Relaxed structures from a DFT study of one Mo atom on free-standing monolayer 1H-MoS2 with O in place of one S of the upper face

They can include metastable forms and reference structures, such as a clean host or a free molecule. Learned potentials proposed many of the starting structures, and made any amorphous part.

A slab (Mo28OS53, net moment 2 μB), relaxed in r2SCAN+rVV10:
82
Lattice="14.2758 8.2421 0 -14.2758 8.2421 0 0 0 17" pbc="T T F"
S -0.025 0.104 6.456
S -1.639 2.811 6.593
S 1.603 2.762 6.645
S 11.052 8.241 6.614
S -6.378 5.52 6.728
S -3.209 5.54 6.688
S -0.019 5.533 6.665
S 3.169 5.481 6.703
S 6.341 5.463 6.72
S 1.562 8.249 6.712
S 4.756 8.22 6.7
S 7.908 8.225 6.686
S -1.609 8.277 6.733
S -9.522 10.95 6.747
S 6.321 10.992 6.713
S 9.476 11.01 6.665
S -4.774 13.716 6.707
S -1.61 13.688 6.661
S -11.122 8.179 6.788
S -7.967 8.253 6.773
S -4.783 8.274 6.754
S -6.351 10.981 6.759
S -3.153 11.006 6.771
S 0.012 11.005 6.784
S 3.155 10.991 6.758
S 1.582 13.715 6.824
S 4.712 13.746 6.797
Mo -1.602 0.959 8.09
Mo -0.074 14.847 8.063
Mo 1.476 0.934 8.164
Mo -3.195 3.679 8.207
Mo -0.026 3.672 8.179
Mo 1.571 6.402 8.247
Mo 11.107 6.425 8.22
Mo 9.509 9.167 8.209
Mo 3.148 3.65 8.262
Mo 6.33 3.653 8.301
Mo -7.941 6.415 8.316
Mo -4.776 6.422 8.28
Mo -1.605 6.417 8.251
Mo 4.755 6.39 8.263
Mo 7.93 6.405 8.263
Mo -9.564 9.144 8.323
Mo 3.176 9.117 8.265
Mo 6.344 9.146 8.256
Mo -6.368 9.163 8.324
Mo -3.183 9.172 8.313
Mo -0.012 9.151 8.302
Mo -4.76 11.918 8.303
Mo -1.562 11.934 8.329
Mo 4.766 11.883 8.309
Mo 7.919 11.907 8.258
Mo 1.598 11.861 8.38
Mo 3.138 14.593 8.413
O -0.115 0.121 9.224
S -1.594 2.72 9.717
S 11.152 8.286 9.722
S -4.75 2.743 9.78
S 1.505 2.724 9.76
S -6.338 5.48 9.841
S -3.178 5.478 9.803
S -0.02 5.466 9.781
S 3.15 5.481 9.812
S 6.342 5.498 9.833
S 9.543 5.533 9.821
S -1.598 8.219 9.846
S 1.584 8.207 9.828
S 4.77 8.211 9.817
S 7.951 8.249 9.798
S 6.368 10.961 9.833
S -1.473 13.897 9.798
S 4.712 2.747 9.854
S -9.467 5.464 9.889
S -11.354 8.225 9.939
S -7.97 8.245 9.882
S -4.771 8.238 9.863
S 3.224 10.875 9.854
S -6.353 11.005 9.867
S -3.17 11.019 9.87
S -0.019 10.963 9.892
S 1.974 13.348 10.306
Mo 0.766 15.232 10.544

A slab (Mo28OS53, net moment 2 μB), relaxed in r2SCAN+rVV10:
82
Lattice="14.2758 8.2421 0 -14.2758 8.2421 0 0 0 17" pbc="T T F"
S -0.001 16.477 6.204
S -11.104 8.249 6.35
S 11.102 8.249 6.349
S -1.579 13.724 6.335
S 1.577 13.724 6.335
S -1.593 2.74 6.415
S 1.591 2.74 6.416
S -4.752 2.757 6.402
S 4.749 2.757 6.402
S -9.505 5.487 6.365
S -6.33 5.494 6.405
S -3.152 5.495 6.447
S 3.15 5.495 6.448
S 6.328 5.494 6.405
S 9.502 5.486 6.365
S -7.934 8.243 6.39
S -4.757 8.229 6.41
S -1.583 8.221 6.43
S 1.581 8.221 6.43
S 4.754 8.229 6.41
S 7.932 8.243 6.39
S -6.352 10.982 6.391
S -3.172 10.982 6.382
S -0.001 10.97 6.381
S 3.17 10.982 6.382
S 6.35 10.982 6.391
S -0.001 5.463 6.521
Mo -0.001 14.711 7.846
Mo -7.938 6.408 7.942
Mo 7.936 6.408 7.941
Mo -12.752 9.077 7.873
Mo 12.749 9.076 7.872
Mo -9.534 9.152 7.939
Mo 9.532 9.152 7.939
Mo -4.757 11.907 7.934
Mo -1.578 11.918 7.924
Mo 1.575 11.918 7.924
Mo 4.755 11.908 7.934
Mo -3.164 14.647 7.897
Mo 3.162 14.647 7.897
Mo -0.002 3.588 7.982
Mo -3.18 3.653 7.976
Mo 3.178 3.654 7.976
Mo -4.759 6.406 7.982
Mo -1.596 6.428 8.031
Mo 1.594 6.428 8.031
Mo 4.757 6.407 7.982
Mo -6.351 9.155 7.953
Mo -3.177 9.171 7.959
Mo -0.001 9.17 7.973
Mo 3.175 9.171 7.959
Mo 6.349 9.155 7.953
Mo -7.929 11.899 7.956
Mo 7.926 11.899 7.956
O -0.001 16.446 8.938
S -1.548 13.789 9.447
S 1.546 13.789 9.447
S -1.615 2.6 9.541
S 1.612 2.601 9.542
S -6.365 5.49 9.514
S 6.363 5.49 9.514
S -11.159 8.211 9.462
S -7.951 8.237 9.5
S 7.949 8.237 9.5
S 11.157 8.21 9.462
S -4.767 8.252 9.52
S -1.608 8.3 9.54
S 1.606 8.3 9.54
S 4.765 8.252 9.52
S -9.506 10.967 9.513
S -6.335 10.99 9.504
S -3.164 11.021 9.495
S -0.001 11.025 9.498
S 3.162 11.021 9.495
S 6.332 10.99 9.504
S 9.504 10.967 9.513
S -4.736 13.743 9.48
S 4.734 13.743 9.48
S -3.189 5.476 9.555
S 3.187 5.477 9.555
S -0.001 5.812 9.818
Mo -0.002 3.765 10.796

A slab (Mo28OS53, net moment 2 μB), relaxed in r2SCAN+rVV10:
82
Lattice="14.2758 8.2421 0 -14.2758 8.2421 0 0 0 17" pbc="T T F"
S -0.004 0.02 6.342
S -1.609 2.76 6.433
S 9.493 5.503 6.431
S 7.91 8.263 6.445
S 11.075 8.268 6.407
S -3.184 10.995 6.445
S -1.598 13.733 6.407
S 1.566 13.745 6.433
S 1.593 2.734 6.499
S -4.776 2.769 6.451
S 4.761 2.772 6.464
S -9.539 5.519 6.459
S -6.362 5.514 6.463
S -3.186 5.501 6.461
S -0.01 5.497 6.459
S 3.163 5.503 6.465
S 6.327 5.514 6.456
S -1.596 8.249 6.457
S -11.131 8.289 6.499
S -7.948 8.264 6.465
S -4.771 8.25 6.46
S 1.574 8.251 6.463
S 4.74 8.262 6.46
S -6.356 10.998 6.456
S -0.01 10.997 6.451
S 3.151 11.008 6.461
S 6.326 11.011 6.457
Mo 12.682 9.143 7.934
Mo -0.036 14.687 7.934
Mo 1.486 0.88 8.021
Mo -6.36 3.679 8.013
Mo -3.183 3.661 8.012
Mo -0.032 3.665 8.01
Mo 3.203 3.686 8.03
Mo 6.345 3.686 8.018
Mo -7.95 6.43 8.021
Mo -4.77 6.42 8.018
Mo -1.597 6.418 8.014
Mo 1.574 6.419 8.021
Mo 4.744 6.433 8.018
Mo 7.921 6.432 7.999
Mo 11.095 6.428 7.965
Mo -9.501 9.207 8.03
Mo -6.352 9.168 8.018
Mo -3.182 9.17 8.01
Mo -0.014 9.171 8.013
Mo 3.156 9.177 8.018
Mo 6.331 9.178 8.01
Mo 9.507 9.169 7.995
Mo -4.765 11.92 7.999
Mo -1.601 11.925 7.995
Mo 1.559 11.931 8.012
Mo 4.74 11.926 8.014
Mo 3.138 14.658 8.01
O 14.156 8.196 9.098
S -1.588 2.692 9.549
S 9.521 5.52 9.541
S 11.125 8.247 9.525
S -1.591 13.787 9.526
S 1.518 13.797 9.549
S 1.56 2.801 9.643
S 4.777 2.78 9.589
S -9.543 5.511 9.568
S -6.359 5.507 9.572
S -3.181 5.494 9.569
S -0.019 5.498 9.568
S 3.165 5.519 9.582
S 6.346 5.524 9.567
S -11.09 8.226 9.643
S -7.933 8.258 9.582
S -4.763 8.254 9.571
S -1.599 8.253 9.568
S 1.57 8.257 9.572
S 4.747 8.266 9.571
S 7.928 8.259 9.558
S -6.339 11.009 9.567
S -3.179 11.012 9.558
S -0.024 11.011 9.562
S 3.148 11.016 9.569
S 6.328 11.007 9.568
S 9.504 10.992 9.562
Mo 1.088 0.65 10.658

A slab (Mo28OS53, net moment 2 μB), relaxed in r2SCAN+rVV10:
82
Lattice="14.2758 8.2421 0 -14.2758 8.2421 0 0 0 17" pbc="T T F"
Mo -1.512 0.872 6.221
S -13.992 8.078 7.156
S -1.632 2.828 7.529
S 11.01 8.24 7.529
S -4.796 2.768 7.638
S 1.613 2.755 7.561
S -9.505 5.487 7.637
S -3.196 5.521 7.647
S 0 5.524 7.621
S 3.175 5.505 7.642
S 9.492 5.479 7.621
S -11.052 8.249 7.582
S 7.897 8.249 7.647
S -9.502 10.995 7.634
S -3.18 10.981 7.642
S 0.003 10.972 7.635
S -1.58 13.708 7.56
S 1.605 13.687 7.582
S -6.355 5.506 7.665
S 6.337 5.499 7.655
S -7.925 8.244 7.656
S -4.767 8.248 7.668
S -1.594 8.247 7.655
S 1.587 8.25 7.656
S 4.748 8.245 7.667
S -6.352 10.984 7.656
S 3.173 10.982 7.656
S 6.33 10.992 7.665
Mo -1.56 0.901 9.041
Mo -12.735 9.119 9.043
Mo 0.01 14.71 9.042
Mo 0.016 3.649 9.129
Mo -11.119 6.418 9.149
Mo -3.153 14.644 9.129
Mo 3.166 3.648 9.169
Mo -6.359 3.671 9.215
Mo -3.199 3.67 9.179
Mo 6.341 3.666 9.208
Mo -7.945 6.417 9.215
Mo -4.766 6.418 9.222
Mo -1.592 6.406 9.199
Mo 1.581 6.408 9.198
Mo 4.751 6.408 9.215
Mo 7.932 6.417 9.199
Mo -9.529 9.163 9.189
Mo -6.353 9.163 9.222
Mo -3.175 9.164 9.215
Mo -0.004 9.159 9.209
Mo 3.164 9.161 9.222
Mo 6.334 9.16 9.222
Mo 9.498 9.176 9.18
Mo -4.76 11.91 9.198
Mo -1.577 11.917 9.169
Mo 1.575 11.912 9.19
Mo 4.745 11.913 9.215
O -0.033 0.018 10.041
S -1.553 2.674 10.653
S 1.545 2.664 10.67
S 4.734 2.746 10.749
S -0.001 5.448 10.729
S 9.557 5.518 10.729
S 11.184 8.249 10.654
S -11.201 8.255 10.689
S -0.012 11.011 10.749
S -1.534 13.813 10.669
S 1.525 13.814 10.689
S -4.754 2.744 10.754
S -9.56 5.519 10.752
S -6.359 5.501 10.776
S -3.168 5.479 10.761
S 3.154 5.465 10.752
S 6.35 5.498 10.765
S -1.587 8.235 10.765
S 1.575 8.233 10.768
S 4.749 8.238 10.779
S 7.946 8.245 10.762
S -7.961 8.251 10.769
S -4.761 8.252 10.779
S -6.344 11.003 10.768
S -3.157 11.019 10.752
S 3.149 11.01 10.769
S 6.332 10.997 10.776

A slab (Mo28OS53, net moment 4 μB), relaxed in r2SCAN+rVV10:
82
Lattice="14.2758 8.2421 0 -14.2758 8.2421 0 0 0 17" pbc="T T F"
Mo -0.002 1.911 5.951
S -0.001 16.464 7.663
S -1.613 2.748 7.831
S 1.611 2.748 7.831
S 4.776 2.756 7.915
S -6.351 5.498 7.934
S -3.188 5.498 7.922
S -0.001 5.512 7.89
S 3.186 5.498 7.922
S 6.348 5.498 7.934
S -11.092 8.245 7.862
S -7.931 8.245 7.925
S -4.762 8.244 7.939
S -1.591 8.243 7.931
S 1.589 8.243 7.931
S 4.76 8.244 7.939
S 7.929 8.245 7.926
S 11.089 8.245 7.862
S -6.341 10.988 7.934
S -3.17 10.985 7.931
S -0.001 10.977 7.925
S 3.168 10.985 7.931
S 6.338 10.988 7.934
S 9.498 10.998 7.915
S -4.762 13.73 7.913
S -1.572 13.717 7.887
S 1.569 13.717 7.886
S 4.76 13.73 7.912
Mo -1.524 0.879 9.348
Mo 1.522 0.879 9.348
Mo -0.001 3.643 9.406
Mo -3.152 14.66 9.436
Mo -0.001 14.711 9.405
Mo 3.149 14.66 9.436
Mo -3.179 3.652 9.473
Mo 3.177 3.652 9.473
Mo -7.944 6.414 9.481
Mo -4.764 6.41 9.491
Mo -1.589 6.398 9.472
Mo 1.587 6.398 9.472
Mo 4.762 6.41 9.491
Mo 7.942 6.414 9.481
Mo -9.538 9.163 9.46
Mo -6.351 9.159 9.492
Mo -3.173 9.158 9.493
Mo -0.001 9.152 9.487
Mo 3.17 9.158 9.493
Mo 6.349 9.159 9.492
Mo 9.535 9.163 9.46
Mo -7.926 11.906 9.488
Mo -4.751 11.909 9.485
Mo -1.577 11.911 9.475
Mo 1.575 11.911 9.475
Mo 4.749 11.909 9.484
Mo 7.924 11.906 9.488
O -0.001 0.001 10.421
S -1.547 2.674 10.962
S 1.545 2.674 10.961
S 4.747 2.74 11.032
S -0.001 5.447 11.003
S -9.553 5.515 11.022
S -6.358 5.498 11.043
S -3.167 5.474 11.035
S 3.165 5.474 11.035
S 6.355 5.498 11.044
S 9.551 5.514 11.022
S -7.963 8.248 11.034
S -4.763 8.242 11.049
S -1.585 8.225 11.04
S 1.583 8.225 11.04
S 4.761 8.242 11.049
S 7.96 8.248 11.034
S -11.194 8.255 10.971
S 11.192 8.255 10.971
S -6.34 10.995 11.046
S -3.161 11.002 11.042
S -0.001 10.996 11.038
S 3.158 11.002 11.042
S 6.338 10.995 11.046
S 9.527 10.982 11.032
S -1.548 13.794 10.998
S 1.546 13.794 10.998

A slab (Mo28OS53, net moment 2 μB), relaxed in r2SCAN+rVV10:
82
Lattice="14.2758 8.2421 0 -14.2758 8.2421 0 0 0 17" pbc="T T F"
S 0.011 0.108 6.455
S -1.618 2.766 6.645
S 1.624 2.815 6.593
S -11.067 8.244 6.614
S 4.785 2.771 6.666
S -6.356 5.466 6.72
S -3.184 5.484 6.703
S 0.005 5.537 6.665
S 3.194 5.543 6.688
S 6.364 5.524 6.728
S -7.923 8.228 6.686
S -4.771 8.223 6.701
S -1.577 8.252 6.712
S 1.594 8.28 6.733
S -6.336 10.995 6.713
S 9.508 10.953 6.747
S 1.595 13.691 6.661
S 4.758 13.719 6.707
S 11.107 8.181 6.788
S 4.768 8.278 6.754
S 7.953 8.256 6.773
S -3.17 10.994 6.758
S -0.027 11.008 6.784
S 3.139 11.009 6.771
S 6.337 10.984 6.759
S -4.727 13.749 6.797
S -1.597 13.718 6.825
Mo 1.587 0.962 8.09
Mo 0.059 14.851 8.062
Mo -1.491 0.938 8.163
Mo 0.011 3.676 8.179
Mo 3.18 3.683 8.207
Mo -11.122 6.429 8.22
Mo -1.586 6.405 8.248
Mo -9.524 9.17 8.21
Mo -3.163 3.652 8.262
Mo 6.342 3.668 8.258
Mo -7.945 6.408 8.263
Mo -4.77 6.394 8.263
Mo 1.59 6.42 8.251
Mo 4.761 6.425 8.281
Mo 7.927 6.418 8.316
Mo -6.359 9.149 8.256
Mo -3.191 9.12 8.265
Mo 9.55 9.147 8.323
Mo -0.003 9.154 8.302
Mo 3.168 9.175 8.313
Mo 6.353 9.166 8.324
Mo -4.782 11.886 8.31
Mo 1.548 11.938 8.329
Mo 4.745 11.921 8.303
Mo 7.931 11.898 8.301
Mo -1.613 11.864 8.38
Mo -3.153 14.595 8.413
O 0.1 0.125 9.224
S 1.579 2.724 9.717
S -11.167 8.289 9.723
S -1.52 2.727 9.76
S 4.735 2.746 9.78
S -9.559 5.536 9.821
S -6.357 5.501 9.833
S -3.165 5.484 9.812
S 0.005 5.469 9.781
S 3.163 5.481 9.803
S 6.324 5.484 9.841
S -4.785 8.214 9.817
S -1.599 8.21 9.828
S 1.584 8.222 9.846
S -7.966 8.252 9.799
S -6.383 10.964 9.834
S 1.457 13.901 9.798
S -4.727 2.749 9.854
S 9.452 5.467 9.889
S 4.756 8.242 9.863
S 7.956 8.248 9.882
S 11.341 8.228 9.939
S -3.239 10.878 9.855
S 0.004 10.966 9.892
S 3.155 11.022 9.87
S 6.339 11.008 9.868
S -1.989 13.351 10.306
Mo -0.783 15.235 10.545

A slab (Mo28OS53), relaxed in r2SCAN+rVV10:
82
Lattice="14.2758 8.2421 0 -14.2758 8.2421 0 0 0 17" pbc="T T F"
S 1.813 13.604 6.617
S 0.017 0.176 6.736
S 1.623 2.823 6.847
S -11.095 8.305 6.826
S -1.811 13.59 6.839
S -1.591 2.8 6.877
S 4.779 2.764 6.873
S -6.338 5.442 6.912
S -9.47 5.48 6.862
S -3.183 5.478 6.902
S 0.015 5.543 6.857
S 3.206 5.543 6.872
S 6.363 5.511 6.926
S -7.937 8.219 6.881
S -4.794 8.197 6.881
S -1.591 8.229 6.869
S 1.616 8.264 6.874
S 4.815 8.262 6.921
S -3.232 10.929 6.906
S -6.367 10.968 6.898
S -0.043 10.961 6.861
S 3.204 10.962 6.871
S 6.381 10.966 6.934
S 8.016 8.251 6.991
S 9.546 10.917 6.973
S -4.789 13.718 6.967
S 11.219 8.175 7.1
Mo 0.022 14.588 7.809
Mo -11.107 6.452 8.339
Mo 1.595 1.002 8.393
Mo 0.021 3.73 8.417
Mo 3.197 3.71 8.419
Mo -7.932 6.393 8.446
Mo -1.577 6.416 8.432
Mo 1.605 6.439 8.426
Mo -6.37 9.129 8.446
Mo -3.206 9.097 8.433
Mo -9.528 9.162 8.422
Mo 0.006 9.151 8.424
Mo 1.56 11.903 8.359
Mo 4.759 11.908 8.444
Mo -1.41 1.085 8.53
Mo -3.156 3.671 8.482
Mo -4.772 6.387 8.457
Mo 4.769 6.429 8.466
Mo 7.922 6.399 8.519
Mo 3.193 9.167 8.451
Mo 6.38 9.158 8.511
Mo -1.642 11.812 8.474
Mo -7.938 11.896 8.458
Mo -4.814 11.853 8.485
Mo 7.949 11.881 8.501
Mo 9.603 9.128 8.566
Mo -3.234 14.475 8.638
S 1.344 13.921 9.716
O 0.117 0.561 9.756
S -11.156 8.253 9.942
Mo -0.738 15.255 9.867
S 4.741 2.742 9.989
S 1.628 2.814 9.961
S -6.355 5.488 10.028
S -3.161 5.517 10.011
S 0.025 5.537 9.986
S 3.173 5.519 9.997
S 6.311 5.477 10.037
S -7.965 8.226 9.997
S -4.787 8.207 10.005
S -1.579 8.233 9.986
S 1.594 8.256 9.992
S 4.761 8.255 10.034
S -6.393 10.935 10.027
S -3.23 10.859 10.006
S 0.016 10.98 9.973
S 3.129 11.034 9.968
S 6.33 11.005 10.044
S 4.695 13.766 9.96
S -4.718 2.747 10.072
S -1.528 2.875 10.05
S 7.966 8.236 10.087
S -4.885 13.643 10.107
S 11.33 8.175 10.15
S -1.972 13.346 10.383

A slab (Mo28OS53, net moment 2 μB), relaxed in r2SCAN+rVV10:
82
Lattice="14.2758 8.2421 0 -14.2758 8.2421 0 0 0 17" pbc="T T F"
S -0.102 0.578 6.586
S 1.911 13.326 6.568
S -11.283 8.174 6.833
S 4.738 2.741 6.946
S -1.672 2.948 6.921
S 1.607 2.941 6.895
S -7.973 8.203 6.942
S 4.897 13.602 6.879
S -6.331 5.438 7.005
S -3.216 5.534 7.006
S 3.201 5.538 7.005
S 6.359 5.486 7.03
S -0.011 5.591 6.977
S -4.798 8.228 6.984
S -1.618 8.237 7.004
S 1.612 8.23 7.02
S 3.235 10.844 6.98
S -0.057 10.897 6.985
S 6.394 10.907 7.036
S -6.357 10.973 6.995
S -3.178 10.988 7.025
S -4.745 13.702 7.047
S 4.813 8.212 7.05
S 7.989 8.212 7.086
S 11.13 8.173 7.108
S 9.511 10.932 7.052
S -1.369 13.846 7.357
Mo 0.718 15.102 7.424
Mo 3.254 14.494 8.314
Mo 1.459 1.127 8.38
Mo -9.611 9.115 8.446
Mo -1.543 1.172 8.479
Mo 3.173 3.688 8.525
Mo -0.016 3.765 8.504
Mo -7.953 6.366 8.512
Mo -6.403 9.126 8.524
Mo 1.581 11.755 8.459
Mo -7.96 11.864 8.541
Mo 4.782 11.85 8.537
Mo -3.211 3.717 8.57
Mo -4.797 6.415 8.561
Mo -1.614 6.431 8.561
Mo 1.593 6.419 8.565
Mo 4.777 6.394 8.594
Mo 7.939 6.362 8.616
Mo -3.222 9.135 8.557
Mo -0.006 9.113 8.567
Mo 3.209 9.111 8.595
Mo 6.382 9.115 8.627
Mo 9.575 9.128 8.636
Mo -1.571 11.773 8.63
Mo -4.787 11.866 8.591
Mo 7.937 11.87 8.597
Mo -3.246 14.52 8.714
Mo -0.681 15.25 9.401
S 1.352 13.877 9.637
O -0.052 0.547 9.728
S -11.272 8.166 9.876
S -8.047 8.218 10.036
S 4.698 13.716 10.05
S 1.565 2.802 10.066
S -1.588 2.88 10.107
S 6.326 5.425 10.14
S -6.386 5.494 10.114
S -3.21 5.535 10.128
S -0.011 5.532 10.111
S 3.173 5.477 10.122
S -4.831 8.236 10.107
S -1.621 8.234 10.121
S 1.591 8.218 10.137
S -9.568 10.899 10.052
S -6.405 10.926 10.106
S -3.216 10.899 10.15
S 0.052 10.923 10.124
S 3.16 10.989 10.1
S 6.34 10.971 10.15
S -4.741 2.74 10.163
S 4.781 8.207 10.174
S 7.98 8.202 10.183
S 11.329 8.21 10.16
S -4.847 13.642 10.219
S -1.79 13.463 10.432

A slab (Mo28OS53, net moment 2 μB), relaxed in r2SCAN+rVV10:
82
Lattice="14.2758 8.2421 0 -14.2758 8.2421 0 0 0 17" pbc="T T F"
S -0.017 0.198 6.765
S -1.618 3.001 6.864
S 1.585 3 6.864
S -6.292 5.444 7.046
S 6.26 5.444 7.046
S -3.2 5.565 7.021
S 3.168 5.565 7.021
S -0.016 5.662 6.984
S -11.204 8.157 7.033
S -7.99 8.178 7.045
S -4.819 8.229 7.046
S 4.788 8.229 7.046
S 7.958 8.178 7.045
S 11.171 8.157 7.033
S -1.628 8.298 7.031
S 1.596 8.299 7.031
S -9.572 10.942 7.027
S -6.459 10.895 7.043
S -3.267 10.943 7.039
S 3.235 10.944 7.039
S 6.427 10.896 7.043
S 9.54 10.942 7.027
S -0.016 10.995 7.025
S -5.005 13.569 6.954
S -1.806 13.621 6.956
S 1.773 13.621 6.955
S 4.973 13.57 6.953
Mo -1.519 1.306 8.441
Mo 1.487 1.306 8.441
Mo -1.269 15.351 8.447
Mo 1.236 15.351 8.446
Mo -0.016 3.829 8.51
Mo -3.165 3.72 8.558
Mo 3.133 3.72 8.557
Mo -7.88 6.329 8.604
Mo 7.848 6.329 8.604
Mo -4.764 6.411 8.605
Mo 4.732 6.411 8.605
Mo -1.609 6.478 8.576
Mo 1.577 6.478 8.576
Mo -9.594 9.106 8.573
Mo -6.426 9.094 8.611
Mo -3.241 9.148 8.602
Mo 3.209 9.149 8.601
Mo 6.394 9.094 8.61
Mo 9.562 9.106 8.572
Mo -0.016 9.184 8.587
Mo -8.018 11.847 8.603
Mo -4.903 11.817 8.603
Mo -1.641 11.833 8.574
Mo 1.609 11.833 8.574
Mo 4.871 11.818 8.603
Mo 7.986 11.847 8.603
Mo -3.526 14.362 8.563
Mo 3.493 14.362 8.562
O -0.016 0.265 9.513
S -11.328 8.16 10.004
S 11.295 8.161 10.004
S 4.657 2.689 10.131
S -1.552 2.898 10.141
S 1.52 2.897 10.14
S -3.17 5.526 10.144
S 3.138 5.526 10.144
S -0.016 5.596 10.124
S 7.994 8.185 10.15
S -1.615 8.28 10.147
S 1.583 8.281 10.147
S 9.587 10.931 10.131
S -0.016 11.004 10.134
S 3.209 10.962 10.15
S -1.694 13.693 10.094
S 1.661 13.693 10.093
S -6.292 5.44 10.168
S 6.26 5.441 10.168
S -8.026 8.184 10.15
S -4.811 8.226 10.171
S 4.779 8.227 10.17
S -6.461 10.903 10.174
S 6.429 10.903 10.173
S -3.241 10.962 10.15
S -4.96 13.589 10.235
S 4.928 13.589 10.235

A slab (Mo28OS53), relaxed in r2SCAN+rVV10:
82
Lattice="14.2758 8.2421 0 -14.2758 8.2421 0 0 0 17" pbc="T T F"
S 0.202 0.652 6.603
S -2.064 13.218 6.702
S 11.282 8.151 6.879
S -1.573 2.944 6.994
S -4.931 13.605 7.03
Mo -0.807 15.105 6.998
S -4.74 2.748 7.057
S 1.712 2.92 7.106
S -6.358 5.487 7.14
S -3.18 5.527 7.144
S 6.308 5.472 7.146
S 0.029 5.576 7.136
S 7.943 8.22 7.06
S -11.054 8.274 7.115
S 4.763 8.25 7.135
S -0.002 10.926 7.129
S 6.327 10.999 7.109
S 4.777 2.757 7.177
S 3.199 5.542 7.169
S -7.938 8.225 7.173
S -4.796 8.193 7.187
S -1.6 8.219 7.179
S 1.603 8.249 7.161
S -3.269 10.798 7.155
S -6.398 10.917 7.164
S 3.135 11.014 7.154
S 4.706 13.758 7.157
S 1.298 13.88 7.328
Mo -1.401 1.071 8.388
Mo -3.246 14.458 8.429
Mo 9.607 9.113 8.539
Mo 1.638 1.042 8.569
Mo -3.153 3.655 8.636
Mo 0.031 3.725 8.641
Mo 7.928 6.394 8.644
Mo -1.641 11.76 8.632
Mo 3.215 3.724 8.734
Mo -7.947 6.387 8.711
Mo -4.779 6.371 8.723
Mo -1.579 6.4 8.72
Mo 1.609 6.437 8.727
Mo 4.775 6.438 8.717
Mo -11.141 6.461 8.719
Mo -6.37 9.116 8.748
Mo 0.005 9.134 8.72
Mo -9.516 9.16 8.724
Mo 3.189 9.173 8.705
Mo 6.379 9.159 8.65
Mo -4.811 11.84 8.685
Mo -7.93 11.895 8.731
Mo 1.525 11.889 8.713
Mo 4.742 11.914 8.689
Mo 7.944 11.874 8.652
Mo -3.212 9.076 8.756
Mo 0.044 14.866 9.115
O 0.066 0.251 9.624
S 11.306 8.168 9.93
S -1.536 2.695 10.146
S -1.692 13.672 10.138
S 1.587 2.774 10.223
S -11.175 8.3 10.237
S 4.812 8.28 10.249
S 8.045 8.256 10.152
S 9.566 10.887 10.151
S 6.364 10.976 10.216
S -4.738 13.732 10.171
S -6.359 5.423 10.253
S -3.17 5.433 10.251
S 0.016 5.49 10.263
S 3.2 5.54 10.297
S 6.378 5.52 10.256
S -7.962 8.202 10.291
S -4.794 8.174 10.313
S -1.577 8.206 10.295
S 1.614 8.261 10.28
S -3.207 10.941 10.259
S -9.507 10.993 10.294
S -6.357 10.966 10.291
S -0.045 10.968 10.254
S 3.164 10.999 10.253
S 4.733 13.74 10.255
S 1.684 13.679 10.397

A slab (Mo28OS53, net moment 2 μB), relaxed in r2SCAN+rVV10:
82
Lattice="14.2758 8.2421 0 -14.2758 8.2421 0 0 0 17" pbc="T T F"
S 0.406 0.237 5.814
Mo 13.612 7.86 7.541
S 11.194 8.233 7.944
S -1.549 13.821 7.944
S -1.581 2.711 8.048
S 1.532 2.677 7.982
S 4.734 2.734 7.985
S -4.748 2.761 8.024
S -6.347 5.492 8.018
S -3.169 5.473 8.03
S -0.007 5.485 8.015
S 3.151 5.471 8
S 6.336 5.494 7.994
S 9.524 5.5 7.995
S -11.192 8.231 7.982
S -7.963 8.236 8
S -4.765 8.234 8.01
S -1.586 8.235 8.016
S 1.582 8.243 8.017
S 4.748 8.241 8.01
S 7.945 8.255 8.005
S -6.35 10.984 7.993
S -3.155 10.996 8.005
S 0.017 10.992 8.024
S 3.155 11.004 8.03
S 6.339 10.994 8.016
S 4.746 13.736 8.015
S 1.557 13.76 8.048
Mo 1.413 0.817 9.484
Mo 3.141 3.619 9.543
Mo 6.33 3.655 9.544
Mo 7.936 6.412 9.546
Mo -9.572 9.154 9.543
Mo -4.755 11.91 9.546
Mo -1.552 0.9 9.63
Mo -3.167 3.647 9.601
Mo -0.002 3.642 9.566
Mo -11.123 6.42 9.566
Mo -7.943 6.41 9.564
Mo -4.76 6.406 9.573
Mo -1.587 6.405 9.578
Mo 1.579 6.401 9.564
Mo 4.746 6.396 9.553
Mo 11.12 6.421 9.554
Mo -6.364 9.156 9.553
Mo -3.175 9.161 9.561
Mo -0.005 9.16 9.574
Mo 3.168 9.159 9.573
Mo 6.346 9.155 9.561
Mo 9.55 9.166 9.558
Mo -1.563 11.931 9.558
Mo 1.574 11.92 9.601
Mo 4.753 11.908 9.578
Mo 7.93 11.901 9.575
Mo 0.003 14.691 9.63
O 14.241 8.223 10.666
S 1.544 2.639 11.08
S 4.732 2.732 11.097
S -9.526 5.508 11.124
S -6.354 5.497 11.126
S -3.174 5.494 11.139
S 0.006 5.481 11.124
S 3.159 5.455 11.105
S 6.341 5.487 11.1
S 9.521 5.498 11.099
S -1.596 8.244 11.127
S 1.583 8.234 11.126
S 4.759 8.226 11.115
S 7.949 8.246 11.105
S 11.12 8.222 11.143
S -11.219 8.26 11.08
S -7.973 8.252 11.105
S -4.772 8.251 11.115
S -6.354 10.992 11.1
S -3.161 11.005 11.105
S -0.019 10.999 11.135
S 3.171 10.99 11.139
S 6.341 10.981 11.127
S 9.515 10.969 11.135
S -1.595 13.763 11.143
S -1.541 2.757 11.186
S 1.617 13.772 11.186
